Relaxed structures from a DFT study of an O vacancy in a stack of amorphous HfO2 between TiN(001) electrodes

They can include metastable forms and reference structures, such as a clean host or a free molecule. Learned potentials proposed many of the starting structures, and made any amorphous part.

A periodic cell (Hf53N65O105Ti65), relaxed in HSE06:
288
Lattice="10.79 0 0 0 10.79 0 -0.3902 -0.1193 27.2244" pbc="T T T"
Ti 4.086 3.239 0.015
N 10.291 4.458 0.015
N 5.312 7.788 0.023
N 9.397 8.659 0.016
N 0.326 0.31 0.08
Ti 2.386 0.713 0.065
N 4.479 1.151 0.099
Ti 6.551 1.681 0.081
N 8.614 1.989 0.101
Ti 10.689 2.268 0.134
Ti 8.128 4.085 0.088
Ti 1.657 4.907 0.092
Ti 5.654 5.716 0.071
N 7.781 6.154 0.096
Ti 9.873 6.597 0.079
N 1.142 6.938 0.063
Ti 3.228 7.346 0.078
Ti 7.346 8.112 0.092
Ti 0.692 9.074 0.13
Ti 4.906 9.886 0.1
Ti 9.066 10.753 0.141
Ti 2.836 9.441 2.039
N 2.393 0.735 2.142
N 10.696 2.4 2.131
Ti 1.98 2.801 2.107
N 4.052 3.236 2.095
Ti 6.142 3.596 2.083
N 8.2 4.061 2.135
Ti 10.278 4.509 2.097
N 1.57 4.872 2.119
Ti 3.606 5.338 2.07
N 5.714 5.717 2.109
N 3.226 7.367 2.131
N 7.37 8.21 2.128
Ti 9.459 8.574 2.062
Ti 6.899 10.343 2.058
Ti 0.327 0.334 2.196
Ti 4.481 1.113 2.155
N 6.548 1.576 2.161
Ti 8.64 2.02 2.174
Ti 7.812 6.112 2.184
N 9.862 6.548 2.161
Ti 1.137 6.922 2.171
Ti 5.315 7.824 2.176
N 0.748 9.033 2.17
N 4.869 9.861 2.16
N 9.041 10.708 2.156
N 4.466 1.151 4.241
N 8.618 1.973 4.245
Ti 10.702 2.353 4.179
N 1.99 2.805 4.234
Ti 4.064 3.265 4.189
N 6.127 3.637 4.222
Ti 8.18 4.045 4.22
N 10.283 4.471 4.222
Ti 1.621 4.865 4.175
N 3.632 5.296 4.223
Ti 5.657 5.733 4.218
N 7.793 6.137 4.235
N 1.155 6.965 4.226
Ti 3.239 7.377 4.229
N 5.308 7.791 4.21
N 9.453 8.621 4.248
Ti 0.738 9.092 4.216
N 2.817 9.455 4.239
N 6.956 10.277 4.234
N 0.332 0.323 4.27
Ti 2.385 0.724 4.287
Ti 6.558 1.517 4.295
Ti 9.88 6.581 4.299
Ti 7.367 8.244 4.268
Ti 4.872 9.818 4.25
Ti 9.062 10.683 4.304
N 6.555 1.565 6.335
Ti 8.583 2.017 6.326
Ti 1.978 2.793 6.335
N 4.049 3.216 6.307
Ti 6.106 3.602 6.316
N 8.207 4.046 6.332
Ti 10.324 4.508 6.319
N 1.567 4.879 6.347
N 5.723 5.711 6.295
Ti 7.844 6.095 6.312
N 9.875 6.527 6.35
Ti 1.097 6.953 6.272
N 3.23 7.369 6.305
Ti 5.345 7.804 6.257
N 7.405 8.201 6.345
N 0.73 9.045 6.336
N 4.894 9.87 6.347
Ti 0.3 0.332 6.351
N 2.382 0.763 6.351
Ti 4.481 1.196 6.371
N 10.688 2.393 6.374
Ti 3.632 5.228 6.397
Ti 9.492 8.564 6.397
Ti 2.792 9.491 6.438
Ti 6.967 10.298 6.395
N 9.032 10.695 6.382
Ti 3.253 7.348 8.234
N 6.129 3.631 8.343
Ti 5.701 5.755 8.33
Ti 2.304 0.766 8.384
Ti 6.581 1.499 8.361
N 1.955 2.835 8.414
Ti 4.059 3.34 8.382
Ti 8.203 3.968 8.371
N 10.289 4.462 8.405
Ti 9.959 6.519 8.383
N 1.169 6.975 8.379
N 5.315 7.8 8.384
Ti 7.35 8.252 8.369
Ti 0.775 8.997 8.388
Ti 4.9 9.768 8.375
Ti 9.074 10.709 8.429
N 0.33 0.334 8.532
N 4.439 1.174 8.524
N 8.588 1.958 8.493
Ti 10.657 2.465 8.519
Ti 1.547 4.873 8.475
N 3.637 5.355 8.52
N 7.81 6.111 8.454
N 9.503 8.615 8.547
N 2.84 9.413 8.539
N 6.952 10.235 8.561
O 8.187 4.044 10.389
O 5.744 5.765 10.375
O 10.393 2.288 10.474
O 4.08 3.357 10.549
O 7.631 8.142 10.45
O 0.759 9.236 10.496
O 2.435 0.581 10.596
O 6.535 1.297 10.563
O 1.684 5.196 10.553
Hf 7.704 5.979 10.602
O 9.826 6.492 10.561
O 4.801 10.058 10.629
Hf 4.439 1.427 10.671
Hf 3.781 5.354 10.7
Hf 2.846 9.26 10.656
O 9.011 10.654 10.665
Hf 9.717 8.506 11.12
Hf 0.314 0.578 11.193
Hf 8.318 2.221 11.211
O 3.437 7.394 11.174
Hf 6.786 9.888 11.255
Hf 0.558 5.594 12.149
O 5.727 8.476 12.541
O 8.348 9.019 12.617
O 4.108 1.653 12.741
O 7.25 3.076 12.693
O 7.649 6.127 12.665
O 10.525 7.423 12.726
O 1.272 1.376 12.792
O 9.59 1.582 12.784
O 4.215 5.394 12.797
O 2.621 9.286 12.828
O -0.1 9.934 12.761
O 6.973 0.262 12.947
O 10.01 4.337 12.928
O 1.861 4.002 13.05
Hf 3.988 7.486 13.269
O 1.872 6.6 13.526
Hf 3.754 3.59 13.688
Hf 2.772 0.446 13.766
Hf 7.215 7.787 13.798
Hf 8.996 10.681 13.823
Hf 0.346 2.865 13.918
Hf 7.788 4.486 13.864
Hf 0.835 8.478 14.095
O 5.506 7.161 14.672
O 4.425 10.281 14.724
Hf 6.105 0.704 14.775
O 2.386 2.188 14.857
O 7.431 9.411 15.02
O 8.035 1.226 15.126
O 4.963 2.312 15.106
O 6.269 4.671 15.099
O 2.963 7.875 15.166
O 1.771 10.131 15.199
O 9.006 3.829 15.329
O 8.182 6.51 15.345
O 10.007 9.52 15.252
O 0.586 4.615 15.417
O 3.434 4.502 15.483
Hf 2.042 5.977 15.595
O 0.308 7.138 15.819
Hf 9.764 5.481 16.402
Hf 6.217 6.183 16.382
Hf 3.76 9.391 16.452
Hf 9.035 2.266 16.624
Hf 3.527 2.592 16.602
Hf 0.388 10.556 16.649
O 6.219 -0.053 16.734
Hf 7.996 9.593 16.977
O 3.317 0.644 17.089
O 4.811 7.748 17.118
O 9.325 0.381 17.317
O 7.375 2.397 17.67
O 10.203 3.61 17.676
O 7.682 5.248 17.695
O 2.113 6.332 17.682
O 1.995 9.255 17.737
O 5.028 5.196 17.822
O 7.259 7.845 17.872
O 4.949 2.513 18.019
O 2.377 3.569 18.009
O 10.126 9.086 18.006
O 1.024 1.062 18.095
O 10.051 6.38 18.272
Hf 0.803 7.695 18.509
O 4.5 9.851 18.486
Hf 5.954 0.821 18.666
Hf 6.405 3.838 18.683
O 7.584 10.415 18.855
Hf 3.3 5.202 18.965
Hf 2.68 0.083 19.055
Hf 0.683 2.845 19.104
Hf 5.379 8.066 19.062
Hf 8.313 6.496 19.416
Hf 9.526 10.35 19.646
O 9.733 1.576 19.76
O 3.801 7.022 19.95
O 6.824 2.117 20.066
O 6.388 6.612 20.11
O 0.708 10.057 20.133
O 4.443 0.981 20.18
O 4.704 4.205 20.245
O 7.641 4.527 20.224
O 8.641 8.462 20.214
O 1.963 1.625 20.415
O 2.081 4.347 20.43
O 1.154 7.063 20.384
O 10.359 3.795 20.546
O 5.963 9.32 20.615
Hf 8.544 2.788 20.848
O 3.057 9.631 20.768
O 9.367 6.23 21.211
Hf 3.424 2.848 21.51
Hf 0.444 5.338 21.518
Hf 5.737 5.365 21.705
Hf 2.782 7.638 21.783
Hf 4.724 10.424 21.802
O 9.05 10.604 21.794
Hf 1.527 -0.017 21.856
Hf 7.644 9.044 21.87
O 3.309 0.955 22.544
O 4.955 3.528 22.725
O 4.163 6.177 22.686
O 6.655 7.225 22.669
O 8.441 2.36 22.756
O 1.717 6.227 22.832
O 4.278 8.662 22.782
O 1.728 9.117 22.942
O 2.215 3.531 22.985
O 7.088 4.771 23.025
O 6.427 10.359 22.976
O 0.539 1.181 23.081
O 10.083 4.807 23.143
Hf 8.549 6.184 23.081
O 8.986 8.19 23.128
Hf 9.436 0.995 23.613
Hf 2.952 5.235 24.324
Hf 5.16 7.562 24.316
Hf 5.929 3.607 24.634
Hf 1.717 2.396 24.72
O 5.118 5.566 25.007
O 3.083 7.258 25.006
Hf 2.315 9.275 25.017
O 8.557 10.519 24.966
O 6.115 1.625 25.093
O 10.342 2.31 25.081
O 3.608 3.316 25.131
O 9.252 6.385 25.08
Hf 9.2 8.467 25.144
Hf 6.386 10.453 25.099
O 2.13 0.514 25.203
Hf 9.844 4.327 25.151
O 1.192 4.562 25.182
O 6.926 8.282 25.153
O 0.331 8.946 25.246
O 4.535 9.537 25.153
O 7.854 3.907 25.277
N 1.612 2.637 27.085
N 5.721 3.573 27.075
N 3.239 5.191 27.172
N 2.429 9.308 27.159
N 6.572 10.213 27.207

A periodic cell (Hf53N65O105Ti65), relaxed in HSE06:
288
Lattice="10.79 0 0 0 10.79 0 -0.3902 -0.1193 27.2244" pbc="T T T"
Ti 4.084 3.243 0.018
N 10.29 4.46 0.02
N 5.309 7.791 0.022
N 9.396 8.659 0.019
N 0.324 0.312 0.082
Ti 2.383 0.714 0.066
N 4.477 1.155 0.1
Ti 6.551 1.686 0.083
N 8.613 1.993 0.102
Ti 10.688 2.271 0.138
Ti 8.125 4.09 0.089
Ti 1.656 4.911 0.095
Ti 5.651 5.719 0.073
N 7.778 6.158 0.098
Ti 9.873 6.596 0.082
N 1.139 6.94 0.066
Ti 3.226 7.349 0.079
Ti 7.342 8.116 0.094
Ti 0.691 9.077 0.131
Ti 4.897 9.889 0.102
Ti 9.065 10.755 0.14
Ti 2.835 9.447 2.041
N 2.392 0.742 2.142
N 10.696 2.406 2.135
Ti 1.979 2.809 2.111
N 4.052 3.242 2.097
Ti 6.141 3.604 2.087
N 8.2 4.068 2.138
Ti 10.278 4.516 2.1
N 1.57 4.879 2.123
Ti 3.605 5.344 2.073
N 5.714 5.724 2.112
N 3.226 7.374 2.133
N 7.369 8.216 2.13
Ti 9.457 8.58 2.065
Ti 6.898 10.349 2.062
Ti 0.325 0.341 2.198
Ti 4.481 1.119 2.156
N 6.548 1.583 2.163
Ti 8.64 2.026 2.172
Ti 7.81 6.12 2.184
N 9.861 6.555 2.164
Ti 1.137 6.928 2.173
Ti 5.314 7.831 2.178
N 0.747 9.039 2.17
N 4.869 9.868 2.161
N 9.041 10.715 2.157
N 4.468 1.162 4.242
N 8.619 1.984 4.249
Ti 10.699 2.365 4.181
N 1.993 2.815 4.235
Ti 4.068 3.275 4.189
N 6.129 3.647 4.226
Ti 8.181 4.056 4.223
N 10.284 4.482 4.225
Ti 1.623 4.876 4.179
N 3.634 5.306 4.228
Ti 5.657 5.743 4.222
N 7.794 6.147 4.236
N 1.155 6.975 4.229
Ti 3.24 7.386 4.232
N 5.309 7.802 4.212
N 9.454 8.631 4.249
Ti 0.739 9.1 4.217
N 2.818 9.465 4.24
Ti 4.872 9.83 4.249
N 6.957 10.288 4.235
N 0.333 0.334 4.269
Ti 2.383 0.734 4.288
Ti 6.564 1.53 4.297
Ti 9.881 6.591 4.302
Ti 7.368 8.252 4.267
Ti 9.065 10.695 4.304
Ti 0.306 0.345 6.345
N 2.387 0.776 6.35
N 6.557 1.58 6.338
Ti 8.585 2.031 6.339
Ti 1.983 2.805 6.332
N 4.053 3.231 6.311
Ti 6.11 3.616 6.32
N 8.21 4.061 6.332
Ti 10.327 4.523 6.323
N 1.569 4.892 6.35
N 5.724 5.725 6.297
Ti 7.845 6.11 6.317
N 9.877 6.542 6.346
Ti 1.101 6.968 6.277
N 3.232 7.383 6.31
Ti 5.344 7.818 6.26
N 7.406 8.216 6.343
N 0.734 9.06 6.336
N 4.896 9.885 6.346
Ti 4.486 1.21 6.372
N 10.692 2.407 6.374
Ti 3.634 5.245 6.408
Ti 9.494 8.58 6.396
Ti 2.798 9.504 6.436
Ti 6.967 10.312 6.391
N 9.035 10.71 6.383
Ti 3.252 7.365 8.244
N 6.135 3.651 8.346
Ti 5.687 5.768 8.333
Ti 2.311 0.785 8.384
Ti 6.58 1.514 8.366
N 1.964 2.851 8.413
Ti 4.065 3.358 8.389
Ti 8.209 3.992 8.373
N 10.294 4.48 8.402
Ti 9.967 6.543 8.369
N 1.172 6.988 8.392
N 5.316 7.819 8.386
Ti 7.349 8.274 8.364
Ti 0.781 9.024 8.388
Ti 4.901 9.788 8.375
Ti 9.082 10.725 8.427
N 0.336 0.348 8.515
N 4.447 1.192 8.524
N 8.591 1.979 8.529
Ti -0.119 2.474 8.513
Ti 1.556 4.883 8.464
N 3.631 5.372 8.54
N 7.81 6.133 8.451
N 9.505 8.636 8.545
N 2.843 9.433 8.538
N 6.954 10.253 8.55
O 8.23 4.092 10.389
O 5.731 5.778 10.385
O 7.63 8.168 10.445
O 10.446 2.303 10.471
O 4.112 3.387 10.548
O 0.768 9.266 10.496
O 2.442 0.623 10.575
O 6.547 1.3 10.57
O 1.68 5.16 10.623
Hf 7.672 6.017 10.582
O 9.842 6.535 10.565
O 4.804 10.079 10.63
Hf 4.446 1.456 10.689
Hf 3.75 5.372 10.725
Hf 2.852 9.297 10.661
O 9.011 10.68 10.652
Hf 8.366 2.233 11.134
Hf 9.701 8.583 11.118
Hf 0.36 0.601 11.236
O 3.417 7.423 11.168
Hf 6.779 9.914 11.266
Hf 0.394 5.712 12.045
O 5.753 8.463 12.54
O 7.258 3.087 12.622
O 8.325 9.053 12.61
O 9.619 1.58 12.731
O 4.149 1.68 12.741
O 7.689 6.133 12.655
O -0.117 9.938 12.727
O 4.264 5.497 12.807
O 10.414 7.486 12.756
O 2.702 9.358 12.82
O 1.358 1.299 12.864
O 10.108 4.332 12.942
O 6.923 0.223 12.989
Hf 4.018 7.566 13.255
O 2.193 3.774 13.396
O 1.742 6.526 13.466
Hf 4.145 3.69 13.772
Hf 7.763 4.472 13.821
Hf 7.245 7.78 13.815
Hf 9.004 10.7 13.802
Hf 2.909 0.462 13.862
Hf 0.439 2.832 13.943
Hf 0.796 8.44 14.165
O 5.532 7.175 14.681
O 4.48 10.068 14.735
Hf 6.116 0.535 14.861
O 6.052 4.569 14.877
O 7.989 1.266 15.059
O 4.726 2.04 15.112
O 2.947 7.712 15.128
O 7.561 9.377 15.057
O 10.144 9.634 15.235
O 1.878 9.965 15.191
O 1.928 1.768 15.291
O 8.873 3.832 15.348
O 8.081 6.408 15.332
O 0.524 4.477 15.454
Hf 2.004 5.798 15.461
O 3.451 4.338 15.591
O 0.26 7.045 15.793
Hf 0.588 0.345 16.25
Hf 9.718 5.393 16.421
Hf 6.136 6.093 16.351
Hf 3.702 9.22 16.469
Hf 8.907 2.244 16.614
Hf 3.411 2.472 16.695
O 6.331 10.667 16.772
Hf 8.195 9.54 17.035
O 3.337 0.465 17.07
O 4.806 7.602 17.133
O 9.505 0.403 17.165
O 2.075 6.227 17.574
O 7.284 2.337 17.68
O 10.145 3.517 17.671
O 7.588 5.177 17.655
O 4.977 5.094 17.802
O 2.076 9.089 17.828
O 7.264 7.805 17.911
O 4.888 2.396 18.035
O 1.13 1.095 18.052
O 2.33 3.543 18.052
O 9.96 8.914 18.139
O 10.009 6.232 18.27
Hf 0.754 7.639 18.398
O 4.546 9.762 18.47
Hf 5.977 0.731 18.675
Hf 6.328 3.782 18.719
O 7.725 10.445 18.828
Hf 3.242 5.213 18.936
Hf 2.674 -0.029 19.035
Hf 0.66 2.799 19.128
Hf 5.417 8.016 19.061
Hf 8.294 6.456 19.41
O 9.748 1.498 19.772
Hf 9.557 10.24 19.755
O 3.81 6.984 19.949
O 6.802 2.047 20.084
O 6.374 6.538 20.127
O 0.75 10.069 20.121
O 4.43 0.899 20.153
O 4.679 4.165 20.24
O 7.647 4.459 20.183
O 1.148 7.021 20.295
O 8.57 8.406 20.296
O 1.962 1.605 20.422
O 2.068 4.336 20.439
O 10.345 3.75 20.565
O 5.994 9.324 20.593
Hf 8.539 2.724 20.828
O 3.063 9.588 20.78
O 9.348 6.187 21.205
Hf 3.397 2.841 21.498
Hf 0.432 5.326 21.493
Hf 5.702 5.33 21.715
Hf 2.776 7.626 21.754
Hf 4.722 10.406 21.784
Hf 1.548 -0.007 21.862
Hf 7.611 9.005 21.931
O 9.079 10.541 21.851
O 3.32 0.943 22.539
O 8.446 2.324 22.746
O 4.938 3.513 22.727
O 4.139 6.157 22.685
O 6.638 7.202 22.69
O 1.694 6.229 22.806
O 4.282 8.632 22.768
O 1.731 9.113 22.942
O 2.209 3.525 22.989
O 7.075 4.742 23.015
O 6.408 10.358 22.986
O 0.551 1.177 23.091
O 10.087 4.794 23.148
Hf 8.545 6.146 23.079
O 8.991 8.141 23.141
Hf 9.447 0.981 23.628
Hf 2.94 5.232 24.311
Hf 5.149 7.556 24.321
Hf 5.921 3.602 24.633
Hf 1.715 2.394 24.724
O 5.111 5.561 25.005
O 3.07 7.252 25.007
Hf 2.307 9.271 25.008
O 8.549 10.508 24.972
O 6.112 1.625 25.102
O 10.343 2.304 25.09
O 3.603 3.319 25.135
O 9.248 6.37 25.09
Hf 9.196 8.45 25.146
Hf 6.376 10.452 25.101
O 2.131 0.512 25.207
Hf 9.845 4.322 25.154
O 1.189 4.562 25.186
O 6.919 8.284 25.154
O 0.323 8.949 25.248
O 4.526 9.534 25.151
O 7.851 3.909 25.276
N 1.611 2.64 27.091
N 5.719 3.576 27.078
N 3.238 5.194 27.179
N 2.426 9.309 27.158
N 6.568 10.216 27.211
